Relaxed surfaces of Mo2AsS3Ag (Pm)

Miller indices refer to the conventional cell with roughly a = 5.6 Å, b = 3.2 Å, c = 7.7 Å, beta = 104.0°. A slab's termination, or an adsorbate's site, needn't be the most stable one. Unless it was free, the lattice is the bulk crystal's, which may come from another functional.

A (001) slab (2 Ag, 2 As, 4 Mo and 6 S atoms), relaxed in r2SCAN+rVV10 with the first 5 atoms held:
14
Lattice="3.2175 0 0 0 5.5929 0 0 0 27.4612" pbc="T T F"
Mo 0 5.473 11.037
Mo 1.609 2.714 11.072
S 0 1.741 12.567
S 1.609 4.584 12.584
Ag 1.609 5.454 14.877
Ag 1.609 2.569 7.453
As 0 1.746 9.368
S 1.609 4.549 9.513
As 0 0.255 16.917
S 1.609 3.078 17.039
Mo 1.609 1.256 18.598
Mo 0 3.97 18.588
S 0 0.277 20.093
S 1.609 3.09 20.154

A (001) slab (2 Ag, 2 As, 4 Mo and 6 S atoms), relaxed in r2SCAN+rVV10 with the first 5 atoms held:
14
Lattice="3.2175 0 0 0 5.5929 0 0 0 27.4612" pbc="T T F"
Mo 0 5.473 11.037
Mo 1.609 2.714 11.072
S 0 1.741 12.567
S 1.609 4.584 12.584
Ag 1.609 5.454 14.877
Ag 1.609 2.678 7.486
As 0 1.747 9.364
S 1.609 4.554 9.515
As 0 0.275 16.915
S 1.609 3.099 17.04
Mo 1.609 1.275 18.595
Mo 0 3.992 18.59
S 0 0.296 20.087
S 1.609 3.109 20.15

A (102) slab (5 Ag, 5 As, 10 Mo and 15 S atoms), relaxed in r2SCAN+rVV10 with the first 15 atoms held:
35
Lattice="3.2175 0 0 0 14.8098 0 0 0 30.751" pbc="T T F"
Mo 0 14.698 12.598
Ag 1.609 7.91 13.021
S 1.609 13.142 13.471
S 1.609 4.686 13.673
Mo 1.609 2.304 14.08
S 0 0.702 14.865
As 0 7.159 14.984
Mo 0 4.691 15.463
Ag 1.609 12.713 15.886
S 1.609 3.135 16.336
S 1.609 9.489 16.538
Mo 1.609 7.107 16.945
S 0 5.505 17.73
As 0 11.962 17.849
Mo 0 9.494 18.329
Ag 1.609 11.991 7.165
S 1.609 9.611 8.025
As 0 12.222 9.293
Mo 0 9.71 9.811
S 1.609 8.094 10.599
S 1.609 14.627 10.807
Ag 1.609 4.234 11.074
Mo 1.609 12.248 11.232
S 0 10.647 12.038
As 0 2.354 12.112
Ag 1.609 2.045 18.497
S 1.609 7.926 19.211
S 1.609 14.316 19.522
Mo 1.609 11.934 19.817
S 0 10.326 20.586
As 0 2.192 20.691
Mo 0 14.327 21.341
S 1.609 12.671 22.106
Mo 1.609 1.513 22.503
S 0 0.256 23.676

A (101) slab (4 Ag, 4 As, 8 Mo and 12 S atoms), relaxed in r2SCAN+rVV10 with the first 11 atoms held:
28
Lattice="3.2175 0 0 0 10.4088 0 0 0 29.2089" pbc="T T F"
S 0 0.063 11.681
Ag 1.609 7.501 11.892
Mo 0 3.734 13.354
As 0 6.238 13.572
S 1.609 1.997 13.765
Mo 1.609 5.648 15.444
S 1.609 8.05 15.708
S 0 3.892 15.758
Ag 1.609 0.921 15.969
Mo 0 7.562 17.431
As 0 10.067 17.649
S 0 6.517 7.311
S 1.609 0.151 7.44
Mo 1.609 8.197 7.593
Ag 1.609 4.593 8.622
Mo 0 10.302 9.246
As 0 2.423 9.444
S 1.609 8.58 9.799
Mo 1.609 1.811 11.346
S 1.609 4.211 11.625
S 1.609 5.831 17.899
S 1.609 1.789 19.12
Mo 1.609 9.727 19.502
S 0 7.968 19.897
Ag 1.609 4.35 19.993
Mo 0 1.724 20.886
S 1.609 0.202 21.807
As 0 3.827 22.074
